Relaxed structures: Fm-3m YH2(111) on R-3m Bi2GeTe4(0001)

9 cells of YH2(111) on 7 of Bi2GeTe4(0001), with [1-10] along [41-50]; the film is strained by +4.1% and +4.1% in the plane and −1.1% along its normal. The learned potential PET-MAD placed the film on the substrate, for up to three pairs of terminations. DFT then relaxed up to 6 Å on each side of the interface, with the rest of the substrate held and the rest of the film rigid, and the same atoms of each slab alone.

The interface (28 Bi, 14 Ge, 72 H, 56 Te and 36 Y atoms), relaxed in r2SCAN+rVV10:
206
Lattice="-2.1663 11.2564 0 -8.6652 -7.5043 0 0 0 51.2" pbc="T T F"
Te -8.662 -2.5 6.835
Te -4.33 -2.5 6.835
Te -6.496 1.252 6.835
Te -2.163 1.252 6.835
Te -8.662 5.005 6.835
Te -4.33 5.005 6.835
Te -2.163 8.757 6.835
Bi -6.493 -3.751 8.578
Bi -8.66 0.001 8.578
Bi -4.327 0.001 8.578
Bi -10.826 3.754 8.578
Bi -6.493 3.754 8.578
Bi -2.161 3.754 8.578
Bi -4.327 7.506 8.578
Te -8.663 -5.001 10.685
Te -6.497 -1.249 10.685
Te -2.164 -1.249 10.685
Te -8.663 2.503 10.685
Te -4.331 2.503 10.685
Te -6.497 6.255 10.685
Te -2.164 6.255 10.685
Ge -8.665 -2.501 12.322
Ge -4.333 -2.501 12.322
Ge -6.499 1.251 12.322
Ge -2.166 1.251 12.322
Ge -8.665 5.003 12.322
Ge -4.333 5.003 12.322
Ge -2.166 8.755 12.322
Te -6.499 -3.752 13.97
Te -8.665 0 13.97
Te -4.333 0 13.97
Te 0 0 13.97
Te -6.499 3.752 13.97
Te -2.166 3.752 13.97
Te -4.333 7.504 13.97
Bi -8.665 -5.003 16.062
Bi -6.499 -1.251 16.062
Bi -2.166 -1.251 16.062
Bi -8.665 2.501 16.062
Bi -4.333 2.501 16.062
Bi -6.499 6.254 16.062
Bi -2.166 6.254 16.062
Te -8.665 -2.501 17.808
Te -4.333 -2.501 17.808
Te -6.499 1.251 17.808
Te -2.166 1.251 17.808
Te -8.665 5.003 17.808
Te -4.333 5.003 17.808
Te -2.166 8.755 17.808
Te -6.499 -3.752 20.929
Te -8.665 0 20.929
Te -4.333 0 20.929
Te 0 0 20.929
Te -6.499 3.752 20.929
Te -2.166 3.752 20.929
Te -4.333 7.504 20.929
Bi -8.665 -5.003 22.675
Bi -6.499 -1.251 22.675
Bi -2.166 -1.251 22.675
Bi -8.665 2.501 22.675
Bi -4.333 2.501 22.675
Bi -6.499 6.254 22.675
Bi -2.166 6.254 22.675
Te -8.665 -2.501 24.768
Te -4.333 -2.501 24.768
Te -6.499 1.251 24.768
Te -2.166 1.251 24.768
Te -8.665 5.003 24.768
Te -4.333 5.003 24.768
Te -2.166 8.755 24.768
Ge -6.499 -3.752 26.415
Ge -8.665 0 26.415
Ge -4.333 0 26.415
Ge 0 0 26.415
Ge -6.499 3.752 26.415
Ge -2.166 3.752 26.415
Ge -4.333 7.504 26.415
Te -2.187 6.242 27.807
Te -2.196 -1.205 27.936
Te -8.619 -4.905 28.032
Te -8.731 2.432 28.13
Te -4.373 2.608 28.055
Te -6.501 6.192 28.094
Te -6.32 -1.191 28.466
Bi -2.06 8.672 29.948
Bi -2.239 0.975 29.982
Bi -4.535 -2.945 30.173
Bi -9.441 -1.656 30.392
Bi -5.356 0.929 30.361
Bi -6.514 -5.342 30.503
Bi -3.751 5.009 30.568
Te -2.367 11.069 31.845
Te -4.128 7.258 32.441
Te -3.247 2.838 32.481
Te -7.026 4.26 32.456
Te -7.873 -3.723 32.851
Te -4.787 -1.054 32.894
Te -8.52 0.228 32.93
H -2.715 5.184 34.532
H -2 1.377 34.567
H -9.284 3.925 34.616
Y -4.874 4.802 34.634
H -3.452 8.985 34.636
H -5.609 2.708 34.679
H -6.313 6.441 34.709
Y -6.261 -5.344 34.838
Y -3.401 -2.774 34.94
Y -0.578 -0.229 34.925
Y -7.773 2.382 34.854
Y -1.369 3.459 34.921
Y -2.086 7.273 34.888
Y -7.051 -1.511 34.974
Y -4.157 1.077 34.951
H -5.591 -3.218 35.527
H -9.307 -1.925 35.525
H -6.347 0.644 35.548
H -8.509 -5.684 35.605
H -2.693 -0.641 35.628
H -9.963 1.875 35.596
H -3.47 3.124 35.636
H -7.027 4.359 35.643
H -4.177 6.835 35.637
H -4.907 -1.08 36.154
H -7.803 -3.497 36.254
H -8.523 0.107 36.358
H -4.89 4.779 37.024
H -6.282 -5.267 37.092
H -7.743 2.327 37.108
H -2.072 7.242 37.126
H -3.426 -2.785 37.15
H -7.03 -1.478 37.209
H -0.543 -0.233 37.167
H -4.186 1.078 37.158
H -1.339 3.54 37.151
Y -8.489 -5.622 37.84
Y -5.636 -3.139 37.833
Y -9.188 -1.878 37.799
Y -6.362 0.584 37.833
Y -9.912 1.818 37.835
Y -2.733 -0.642 37.861
Y -3.446 3.111 37.864
Y -7.054 4.359 37.863
Y -4.169 6.847 37.87
H -1.995 1.445 38.537
H -5.617 2.68 38.511
H -9.219 3.939 38.514
H -2.706 5.193 38.515
H -6.344 6.449 38.51
H -3.439 8.942 38.529
H -7.774 -3.546 38.597
H -4.907 -1.062 38.585
H -8.489 0.176 38.612
H -8.495 -5.64 40.071
H -5.607 -3.139 40.071
H -9.218 -1.888 40.071
H -2.719 -0.637 40.071
H -6.329 0.613 40.071
H -9.94 1.864 40.071
H -3.441 3.115 40.071
H -7.051 4.365 40.071
H -4.163 6.867 40.071
Y -7.773 -3.558 40.788
Y -4.885 -1.057 40.788
Y -8.495 0.194 40.788
Y -1.996 1.445 40.788
Y -5.607 2.695 40.788
Y -9.217 3.946 40.788
Y -2.718 5.197 40.788
Y -6.329 6.447 40.788
Y -3.441 8.949 40.788
H -6.328 -5.221 41.516
H -3.44 -2.72 41.516
H -7.05 -1.469 41.516
H -0.552 -0.219 41.516
H -4.162 1.032 41.516
H -7.773 2.283 41.516
H -1.274 3.534 41.516
H -4.884 4.784 41.516
H -1.996 7.286 41.516
H -7.776 -3.549 43.094
H -4.887 -1.048 43.094
H -8.498 0.203 43.094
H -1.999 1.454 43.094
H -5.609 2.704 43.094
H -9.22 3.955 43.094
H -2.721 5.206 43.094
H -6.331 6.456 43.094
H -3.443 8.958 43.094
Y -6.326 -5.22 43.701
Y -3.438 -2.718 43.701
Y -7.048 -1.468 43.701
Y -0.549 -0.217 43.701
Y -4.16 1.034 43.701
Y -7.77 2.285 43.701
Y -1.271 3.535 43.701
Y -4.882 4.786 43.701
Y -1.993 7.287 43.701
H -8.486 -5.627 44.596
H -5.597 -3.125 44.596
H -9.208 -1.874 44.596
H -2.709 -0.624 44.596
H -6.319 0.627 44.596
H -9.93 1.878 44.596
H -3.431 3.128 44.596
H -7.042 4.379 44.596
H -4.153 6.88 44.596

The strained slab of Fm-3m YH2(111) alone (72 H and 36 Y atoms), relaxed in r2SCAN+rVV10:
108
Lattice="-2.1663 11.2564 0 -8.6652 -7.5043 0 0 0 24" pbc="T T F"
H -7.472 -3.33 6.773
H -4.583 -0.829 6.773
H -8.194 0.422 6.773
H -1.695 1.672 6.773
H -5.305 2.923 6.773
H -8.916 4.174 6.773
H -2.417 5.425 6.773
H -6.027 6.675 6.773
H -3.139 9.177 6.773
Y -6.028 -5 7.67
Y -3.14 -2.498 7.67
Y -6.75 -1.248 7.67
Y -0.251 0.003 7.67
Y -3.862 1.254 7.67
Y -7.472 2.504 7.67
Y -0.974 3.755 7.67
Y -4.584 5.006 7.67
Y -1.696 7.507 7.67
H -8.194 -5.414 8.225
H -5.305 -2.913 8.225
H -8.916 -1.662 8.225
H -2.417 -0.412 8.225
H -6.027 0.839 8.225
H -9.638 2.09 8.225
H -3.139 3.341 8.225
H -6.75 4.591 8.225
H -3.861 7.093 8.225
H -6.028 -4.996 9.834
H -3.139 -2.494 9.834
H -6.75 -1.244 9.834
H -0.251 0.007 9.834
H -3.862 1.258 9.834
H -7.472 2.508 9.834
H -0.973 3.759 9.834
H -4.584 5.01 9.834
H -1.695 7.511 9.834
Y -8.193 -5.41 10.513
Y -5.305 -2.908 10.513
Y -8.915 -1.657 10.513
Y -2.417 -0.407 10.513
Y -6.027 0.844 10.513
Y -9.637 2.095 10.513
Y -3.139 3.345 10.513
Y -6.749 4.596 10.513
Y -3.861 7.098 10.513
H -7.472 -3.327 11.255
H -4.584 -0.826 11.255
H -8.194 0.425 11.255
H -1.695 1.675 11.255
H -5.306 2.926 11.255
H -8.916 4.177 11.255
H -2.418 5.428 11.255
H -6.028 6.678 11.255
H -3.14 9.18 11.255
H -8.194 -5.404 12.765
H -5.305 -2.903 12.765
H -8.916 -1.652 12.765
H -2.417 -0.401 12.765
H -6.027 0.85 12.765
H -9.638 2.1 12.765
H -3.139 3.351 12.765
H -6.75 4.602 12.765
H -3.861 7.103 12.765
Y -7.471 -3.322 13.481
Y -4.583 -0.821 13.481
Y -8.193 0.43 13.481
Y -1.695 1.681 13.481
Y -5.305 2.932 13.481
Y -8.915 4.182 13.481
Y -2.417 5.433 13.481
Y -6.027 6.684 13.481
Y -3.139 9.185 13.481
H -6.027 -4.985 14.209
H -3.138 -2.484 14.209
H -6.749 -1.233 14.209
H -0.25 0.018 14.209
H -3.861 1.268 14.209
H -7.471 2.519 14.209
H -0.972 3.77 14.209
H -4.583 5.021 14.209
H -1.694 7.522 14.209
H -7.474 -3.313 15.788
H -4.585 -0.812 15.788
H -8.196 0.439 15.788
H -1.697 1.69 15.788
H -5.308 2.94 15.788
H -8.918 4.191 15.788
H -2.419 5.442 15.788
H -6.03 6.693 15.788
H -3.141 9.194 15.788
Y -6.024 -4.983 16.394
Y -3.136 -2.482 16.394
Y -6.746 -1.231 16.394
Y -0.247 0.019 16.394
Y -3.858 1.27 16.394
Y -7.468 2.521 16.394
Y -0.97 3.772 16.394
Y -4.58 5.022 16.394
Y -1.692 7.524 16.394
H -8.184 -5.39 17.29
H -5.296 -2.889 17.29
H -8.906 -1.638 17.29
H -2.407 -0.388 17.29
H -6.018 0.863 17.29
H -9.628 2.114 17.29
H -3.129 3.365 17.29
H -6.74 4.615 17.29
H -3.851 7.117 17.29
